Relaxed structures: amorphous Hf59Nb19La12Zr10 oxide

A learned potential made each cell by melting and quenching, and DFT then relaxed it at 0 K.

A cell of the glass, with its volume free (Hf19La4Nb6O65Zr3), relaxed in r2SCAN+rVV10:
97
Lattice="10.7083 0 0 0 10.7083 0 0 0 10.7083" pbc="T T T"
O 7.845 5.268 0.101
Hf 2.301 2.253 0.22
Hf 10.445 0.589 0.283
Hf 9.224 3.711 0.307
Hf 7.456 9.709 0.337
O 0.248 2.732 0.837
O 10.524 7.154 0.875
O 7.796 2.537 0.969
O 2.975 7.447 1.053
Nb 3.414 5.569 1.455
Hf 8.631 6.574 1.544
O 6.178 0.034 1.576
O 1.366 0.805 1.553
O 8.852 0.117 1.681
O 3.055 3.34 1.848
O 9.738 4.808 1.87
O 5.117 5.374 2.135
La 4.696 9.035 2.111
O 5.712 2.871 2.184
O 7.56 8.488 2.228
O 1.746 5.604 2.353
O 3.558 0.49 2.461
Hf 7.276 1.37 2.539
Zr 1 7.592 2.495
O 0.116 9.515 2.933
La 0.667 3.589 3.09
O 7.628 5.726 3.146
Nb 4.188 2.04 3.187
O 2.502 8.929 3.176
O 9.674 7.251 3.338
Hf 1.606 0.131 3.457
Hf 8.925 9.229 3.478
Hf 6.385 4.255 3.585
O 5.612 1.191 4.025
O 7.917 2.857 3.988
O 0.035 1.46 4.129
O 7.961 0.183 4.182
O 2.698 1.831 4.425
O 3.99 6.536 4.36
O 1.378 7.138 4.472
O 4.649 9.166 4.56
O 4.68 3.663 4.668
O 10.222 4.887 4.714
Hf 8.595 6.145 4.932
O 2.065 4.352 5.069
Hf 2.98 8.264 5.144
O 8.014 8.195 5.193
Hf 9.059 1.485 5.297
O 6.499 5.4 5.304
O 1.934 10.044 5.515
Nb 0.978 5.688 5.749
O 9.901 10.107 5.669
Nb 4.695 5.767 5.867
La 6.048 10.342 5.9
O 10.11 7.023 6.123
Zr 3.391 2.775 6.218
O 7.504 1.482 6.603
O 8.493 4.943 6.679
O 2.559 6.731 6.664
O 5.242 7.293 6.67
Nb 9.204 8.674 6.776
O 4.467 1.348 7.127
O 1.737 2.054 7.087
Hf 1.05 0.056 7.159
O 10.018 1.493 7.217
O 3.88 4.526 7.269
O 0.965 4.769 7.462
O 7.895 9.755 7.548
O 10.696 9.177 7.963
O 5.265 9.507 7.985
O 8.788 7.177 8.299
O 2.593 10.008 8.254
Nb 8.157 5.195 8.431
Hf 8.105 1.147 8.49
Hf 0.386 2.945 8.46
Hf 2.488 5.614 8.649
O 6.325 5.73 8.689
O 7.508 3.285 8.825
Zr 5.645 7.692 8.777
Hf 4.489 0.356 8.995
O 3.74 7.288 9.036
O 9.845 4.529 9.2
O 1.199 7.033 9.312
O 1.176 1.222 9.495
O 6.506 0.576 9.585
O 1.841 3.783 9.617
O 9.557 2.017 9.677
Hf 10.127 8.075 9.758
Hf 2.479 8.73 9.843
O 9.048 10.248 9.806
O 4.096 2.102 10.037
La 5.856 3.689 10.448
O 3.748 5.132 10.388
O 5.884 8.483 10.593
O 0.726 9.445 10.628
O 3.713 10.058 10.619
O 8.379 7.924 10.694

A cell of the glass, with its volume free (Hf19La4Nb6O65Zr3), relaxed in r2SCAN+rVV10:
97
Lattice="10.7658 0 0 0 10.7658 0 0 0 10.7658" pbc="T T T"
O 5.416 1.249 0.178
O 8.763 8.646 0.197
Nb 7.278 9.781 0.187
O 9.494 3.404 0.252
O 8.092 6.22 0.309
O 10.542 6.899 0.365
La 7.061 3.16 0.521
Hf 0.146 4.812 0.535
O 2.964 9.04 0.659
O 4.165 6.556 0.827
Hf 6.174 6.416 1.021
Hf 10.261 1.63 1.152
O 4.079 3.416 1.313
O 2.089 5.032 1.426
O 0.397 10.547 1.532
O 6.591 10.476 1.785
O 0.679 3.06 1.959
Zr 9.166 7.378 2.007
Hf 4.874 1.037 2.1
O 2.877 1.427 2.133
O 6.409 4.874 2.228
O 8.635 1.88 2.344
O 9.825 5.383 2.309
O 7.089 7.609 2.376
Nb 2.564 3.261 2.499
La 2.472 7.149 2.475
O 0.299 7.944 2.668
O 9.055 9.452 2.918
O 5.927 2.384 2.952
Nb 0.116 9.684 3.397
O 2.042 9.511 3.503
O 4.76 10.552 3.692
O 3.752 4.446 3.846
La 6.864 9.349 3.929
O 10.541 0.888 4.039
Hf 5.827 4.148 4.071
Nb 8.894 2.163 4.161
O 8.131 3.907 4.159
O 1.123 5.365 4.232
O 9.144 7.118 4.198
O 3.928 7.648 4.153
O 2.169 2.59 4.326
Hf 9.856 5.197 4.321
Hf 3.519 9.586 4.841
O 7.716 1.023 4.962
O 10.344 3.134 5.257
O 5.948 5.774 5.346
O 10.694 9.249 5.439
Hf 2.282 4.327 5.503
Hf 1.036 1.489 5.594
O 5.686 3.101 5.825
O 5.167 8.948 5.92
Hf 4.539 6.988 5.991
O 2.319 10.694 5.982
O 7.698 8.998 6.067
O 9.249 5.805 6.215
Hf 9.285 7.843 6.154
O 2.543 7.998 6.553
O 3.389 5.487 6.723
Hf 6.913 1.799 6.773
O 2.077 2.741 6.83
O 0.875 4.997 6.898
O 8.101 3.423 7.006
O 5.591 0.365 7.174
Hf 1.162 9.461 7.31
O 0.502 0.69 7.395
O 0.046 7.727 7.533
O 8.5 0.619 7.572
Hf 9.71 4.413 7.631
Hf 6.328 9.11 7.666
La 6.132 4.723 7.821
Hf 1.722 6.518 7.86
O 5.46 7.234 7.852
O 8.262 8.024 8.306
O 10.392 2.681 8.451
O 6.348 2.42 8.682
O 8.25 5.386 8.736
Nb 9.754 0.862 8.834
Hf 1.838 2.366 8.824
O 4.581 9.584 8.845
O 2.028 8.596 9.043
Hf 4.87 0.971 9.05
O 3.794 2.987 9.125
O 10.658 5.641 9.146
O 10.67 9.908 9.121
O 2.774 0.58 9.308
O 3.097 6.215 9.29
O 6.816 10.396 9.287
Nb 9.128 6.907 9.6
Zr 3.949 8.059 9.929
O 1.62 3.926 10.051
O 0.646 1.331 10.266
O 5.689 4.901 10.251
Hf 3.571 4.614 10.538
Zr 1.513 10.136 10.497
O 8.789 0.759 10.572
O 6.01 8.299 10.697

A cell of the glass, with its volume free (Hf19La4Nb6O67Zr4), relaxed in r2SCAN+rVV10:
100
Lattice="10.879 0 0 0 10.879 0 0 0 10.879" pbc="T T T"
Zr 1.882 10.397 0.131
O 1.603 5.909 0.198
O 7.539 2.642 0.257
O 0.968 8.449 0.335
O 9.683 7.128 0.351
Zr 9.834 9.255 0.437
O 1.55 1.811 0.524
O 5.556 10.023 0.532
O 10.012 2.946 0.779
O 4.819 1.833 0.987
O 5.649 4.425 0.95
O 8.155 10.278 1.041
O 4.396 7.554 1.218
Hf 6.231 6.319 1.521
O 0.15 10.678 1.498
Hf 0.641 6.825 1.696
O 2.858 10.491 1.769
Hf 4.693 0.163 2.133
La 3.618 3.741 2.085
Hf 0.151 1.851 2.167
O 7.768 5.33 2.469
O 7.211 7.841 2.501
O 9.756 8.649 2.638
La 7.602 3.043 2.756
O 1.598 8.257 2.823
O 9.06 1.119 2.932
O 1.518 3.209 2.855
O 2.056 5.773 2.906
O 4.772 5.873 2.984
Hf 3.455 7.515 3.097
Hf 8.166 10.12 3.098
O 10.299 5.975 3.164
O 6.379 0.111 3.34
O 3.979 1.591 3.473
O 4.414 9.277 3.489
O 9.967 3.236 3.572
Hf 8.433 6.813 3.707
Hf 0.38 9.749 3.658
O 0.729 0.828 3.921
O 5.576 3.52 3.98
Hf 0.621 4.563 4.065
O 7.425 8.977 4.7
O 9.555 10.35 4.708
Hf 5.145 5.304 4.875
Zr 9.917 1.606 5.045
O 7.128 5.804 5.045
O 3.861 7.035 5.05
Hf 5.53 9.771 5.057
Nb 4.308 2.231 5.224
O 0.999 8.948 5.38
O 3.556 4.055 5.529
O 8.085 2.197 5.605
O 9.36 7.347 5.568
O 0.278 3.252 5.742
O 5.618 0.767 5.807
O 0.934 5.742 5.786
O 2.897 1.357 5.897
O 3.915 9.564 6.277
Hf 0.325 7.487 6.596
O 6.04 8.351 6.567
Hf 8.08 8.628 6.598
O 5.449 3.035 6.857
O 5.062 5.773 6.904
O 10.598 0.874 7.04
Hf 4.142 7.671 6.986
La 2.028 10.522 7.042
Hf 6.924 1.601 7.194
La 7.434 4.964 7.35
O 10.001 9.089 7.33
Hf 0.741 4.295 7.366
O 7.884 10.622 7.392
O 2.148 8.075 7.55
O 2.359 3.001 7.795
O 9.976 5.417 7.803
Hf 4.009 4.336 7.925
O 8.022 7.165 8.12
O 8.161 2.932 8.212
O 2.267 5.484 8.203
Nb 9.755 10.706 8.332
O 0.128 7.341 8.842
O 5.727 4.375 8.988
O 4.169 7.061 9.038
O 5.973 9.313 9.052
O 6.164 1.295 9.175
O 0.176 3.119 9.16
O 2.529 0.696 9.261
Nb 9.324 6.625 9.379
Nb 1.996 2.427 9.646
Zr 2.07 7.215 9.608
O 8.686 9.25 9.633
O 0.209 10.338 9.603
O 8.887 0.97 9.675
O 8.692 4.906 9.921
Nb 9.089 2.984 10.048
O 3.553 3.462 10.021
O 3.123 9.037 10.062
Hf 7.089 10.585 10.13
Nb 5.035 8.312 10.32
Hf 5.676 2.963 10.409
O 6.52 7.144 10.604

A cell of the glass, with its volume free (Hf19La4Nb6O65Zr3), relaxed in r2SCAN+rVV10:
97
Lattice="10.7622 0 0 0 10.7622 0 0 0 10.7622" pbc="T T T"
O 4.849 10.533 0.129
O 7.731 10.283 0.152
O 9.906 2.519 0.462
Hf 6.536 4.351 0.547
O 2.107 6.552 0.623
O 0.098 8.936 0.7
La 0.92 0.973 0.926
Nb 1.97 8.369 0.949
Nb 10.197 4.358 1.006
Zr 4.627 1.581 1.079
O 6.849 1.789 1.071
O 4.778 3.691 1.3
Hf 2.983 4.849 1.341
O 1.28 3.711 1.384
O 8.301 4.48 1.528
O 6.52 6.202 1.521
O 8.889 7.897 1.613
O 6.21 8.908 1.692
O 9.511 0.078 2.031
O 3.525 8.554 2.097
Hf 7.212 10.706 2.279
O 4.163 6.02 2.421
O 1.487 9.936 2.371
O 2.991 1.956 2.472
Nb 5.263 7.467 2.586
Nb 10.111 9.011 2.625
O 5.293 0.465 2.682
O 10.247 5.422 2.676
Hf 8.231 6.262 2.712
O 1.011 7.643 2.878
O 0.017 2.039 3.224
O 2.194 4.929 3.532
Hf 1.682 2.946 3.637
O 8.354 9.624 3.72
O 7.589 1.39 3.759
O 6.762 7.32 3.814
Hf 2.495 8.793 3.912
O 7.839 4.738 4.107
O 9.519 7.417 4.058
Zr 9.405 0.856 4.226
Hf 0.446 6.22 4.329
O 4.383 7.998 4.329
O 10.717 9.774 4.402
O 4.945 3.399 4.691
La 4.755 1.112 4.795
O 2.881 10.364 5.004
Nb 6.579 4.169 5.273
O 0.502 4.379 5.256
O 1.951 7.353 5.336
O 2.123 2.114 5.405
O 5.632 5.725 5.367
Hf 9.339 8.721 5.7
Hf 5.918 7.813 5.752
O 5.864 9.864 5.797
La 3.383 5.219 5.865
O 10.064 1.84 6.02
O 8.584 10.667 6.045
O 10.454 7.05 6.373
O 7.781 7.704 6.455
Hf 1.948 0.343 6.606
O 6.221 1.824 6.692
Nb 0.413 3.285 6.825
O 0.23 9.803 6.892
O 7.436 4.404 6.975
O 4.998 7.095 7.343
Hf 6.895 10.717 7.264
O 2.098 3.844 7.501
Hf 1.259 7.88 7.513
Hf 9.801 0.516 7.742
O 3.511 1.155 7.657
O 4.655 4.11 7.693
O 2.62 9.47 7.711
O 0.846 1.545 7.943
O 10.027 4.132 7.88
O 2.526 6.469 7.992
O 8.559 9.671 8.226
Hf 6.489 3.174 8.316
La 8.767 6.114 8.283
O 8.006 1.459 8.428
O 5.651 9.874 8.618
Hf 3.345 2.968 8.849
O 10.57 7.861 8.92
Hf 4.346 6.15 8.972
Zr 3.715 10.526 9.196
O 6.119 5.19 9.532
O 5.201 2.332 9.64
O 10.032 0.268 9.828
O 7.743 7.738 9.818
O 7.758 3.409 9.909
O 3.31 4.601 10.061
Hf 9.324 8.991 10.07
O 2.904 1.516 10.332
O 4.631 7.616 10.271
O 2.316 9.545 10.323
O 10.1 5.425 10.366
Hf 6.169 8.888 10.393
Hf 8.361 1.52 10.473

A cell of the glass, with its volume free (Hf19La3Nb7O66Zr3), relaxed in r2SCAN+rVV10:
98
Lattice="10.6417 0 0 0 10.6417 0 0 0 10.6417" pbc="T T T"
O 9.06 0.566 0.057
Hf 2.166 1.955 0.138
O 1.637 10.591 0.064
O 6.391 4.232 0.335
La 8.444 6.139 0.26
O 0.413 3.243 0.35
Hf 2.489 8.558 0.536
Nb 1.264 5.237 0.58
O 6.128 6.931 0.668
O 3.903 1.897 1.046
O 4.063 9.944 1.15
Zr 9.537 2.059 1.314
O 0.336 6.312 1.742
O 3.725 7.467 1.776
O 2.313 4.332 1.9
La 4.719 5.225 1.925
Hf 5.554 8.465 1.892
O 1.183 1.666 1.998
O 1.129 8.789 2.101
O 7.767 2.404 2.214
O 7.656 8.469 2.482
O 8.195 5.694 2.621
O 5.916 10.321 2.705
O 9.392 0.419 2.803
Hf 4.21 0.925 2.786
O 10.056 3.452 2.92
Hf 0.722 10.58 3.027
O 5.736 7.034 3.456
Hf 7.434 0.715 3.569
Hf 1.4 3.374 3.565
Hf 8.134 3.879 3.609
Hf 0.773 7.37 3.566
O 2.797 10.408 3.597
O 6.167 4.29 3.659
Nb 7.702 7.162 3.729
O 3.282 2.513 3.787
O 5.669 1.782 3.875
O 3.703 5.054 4.227
O 0.699 5.423 4.239
O 9.56 7.555 4.233
O 0.799 1.436 4.483
O 0.664 9.377 4.685
O 2.382 7.51 4.756
O 8.113 2.275 4.853
Hf 4.809 3.391 4.897
O 4.546 8.517 5.233
O 7.382 10.202 5.236
Hf 2.716 9.499 5.437
O 8.462 5.055 5.458
Hf 4.089 6.574 5.486
O 1.087 3.501 5.601
O 7.373 7.521 5.662
O 4.381 0.093 5.941
Hf 10.49 5.103 6.022
La 9.404 9.06 6.23
Nb 0.55 1.793 6.334
O 5.353 5.032 6.282
O 9.586 0.907 6.385
O 5.98 2.2 6.408
Zr 5.979 9.372 6.478
O 3.469 3.129 6.629
O 2.021 0.56 6.763
Nb 7.858 2.303 6.833
Hf 7.033 5.882 6.954
O 10.4 6.907 6.971
O 9.756 3.301 7.065
O 3.026 6.26 7.199
O 5.5 7.429 7.291
O 1.893 8.758 7.263
Hf 4.218 1.435 7.395
O 1.098 4.851 7.748
O 7.398 3.931 7.853
O 7.597 9.177 7.887
Hf 3.523 4.483 8.208
Hf 1.36 6.978 8.22
O 5.432 10.537 8.244
O 7.781 1.318 8.347
O 10.06 9.948 8.415
O 0.773 1.76 8.6
Hf 1.381 10.252 8.69
O 5.005 3.009 8.751
O 7.366 6.45 8.826
Zr 10.568 3.596 8.99
O 3.311 0.886 9.191
O 4.656 5.657 9.327
Hf 5.525 7.379 9.355
Nb 8.476 9.829 9.527
O 1.14 8.407 9.626
O 3.957 8.721 9.638
Nb 6.739 3.041 9.688
O 2.366 3.769 9.706
O 10.519 5.548 9.808
Nb 4.971 0.008 10.135
O 8.725 3.337 10.121
O 2.358 6.445 10.337
O 8.953 8.349 10.399
O 6.235 1.367 10.506
O 6.38 9.349 10.457

A cell of the glass, with its volume free (Hf19La4Nb6O65Zr3), relaxed in r2SCAN+rVV10:
97
Lattice="10.7549 0 0 0 10.7549 0 0 0 10.7549" pbc="T T T"
O 6.37 9.472 0.013
Hf 0.287 1.755 0.096
O 4.667 6.79 0.099
Nb 0.954 5.375 0.206
Hf 2.953 8.041 0.324
O 6.185 4.434 0.725
Hf 8.097 10.344 0.702
O 4.877 1.539 0.762
Nb 4.388 5.005 0.794
O 2.017 0.9 0.924
O 0.816 3.567 0.901
O 1.004 8.267 0.939
O 7.898 6.603 1.152
Hf 9.737 7.481 1.24
O 2.479 5.983 1.353
O 8.512 3.599 1.524
O 10.662 5.678 1.839
O 9.487 9.404 1.933
O 10.407 1.564 1.982
Hf 3.443 1.762 2.048
O 3.464 3.742 1.998
O 3.74 8.584 2.059
Hf 7.402 5.125 2.388
O 7.776 0.319 2.537
La 0.934 10.179 2.47
Zr 10.217 3.508 2.759
O 4.473 5.973 2.802
O 6.688 8.751 2.835
O 4.635 0.616 3.264
Nb 2.494 5.382 3.32
O 6.111 3.877 3.406
Hf 5.065 7.902 3.449
O 9.477 7.643 3.556
Hf 8.347 9.433 3.728
O 8.908 4.912 3.785
La 6.673 1.716 3.884
O 1.177 4.012 3.874
O 6.717 6.347 3.935
O 2.466 1.605 3.97
O 9.274 2.29 4.231
O 1.891 6.805 4.156
O 2.198 9.588 4.298
O 10.242 10.36 4.436
O 3.574 4.352 4.653
Hf 3.63 0.039 4.922
Hf 5.549 4.953 4.988
Hf 8.613 6.564 5.032
O 4.91 9.095 5.214
O 4.516 6.723 5.308
O 7.896 0.153 5.369
O 7.728 8.379 5.421
Hf 2.291 2.991 5.541
Nb 9.653 1.059 5.6
O 5.457 0.738 5.79
La 0.744 8.642 5.801
O 6.32 3.297 6.048
O 0.503 2.055 6.08
O 10.138 6.812 6.316
O 7.227 5.586 6.357
O 3.012 1.207 6.541
Hf 6.564 9.742 6.615
O 1.388 4.273 6.875
Nb 3.977 7.655 6.862
O 8.837 2.408 7.031
O 2.838 9.367 7.002
O 3.838 3.56 7.06
O 2.178 6.728 7.139
O 10.27 10.579 7.092
Hf 5.191 2.008 7.333
Nb 7.728 4.091 7.448
O 9.588 4.748 7.61
O 5.401 8.489 7.777
Zr 10.712 3.033 7.874
O 4.536 6.183 7.965
O 7.933 9.047 7.996
Hf 0.266 6.3 8.11
O 6.131 0.309 8.172
Hf 2.965 4.953 8.22
O 0.277 8.304 8.342
Hf 2.573 0.179 8.365
O 6.559 2.914 8.561
Hf 9.636 9.602 8.756
O 1.094 1.447 8.899
O 3.974 1.394 8.928
O 7.593 4.997 9.146
O 1.006 4.445 9.166
O 9.585 2.856 9.746
O 2.084 6.543 9.705
La 6.816 7.363 9.654
O 3.423 9.706 9.868
O 3.651 4.27 10.029
Hf 5.333 0.279 10.089
O 10.248 6.313 10.127
O 9.811 0.163 10.337
Zr 7.681 3.21 10.407
O 8.832 8.546 10.408
O 7.256 1.239 10.573
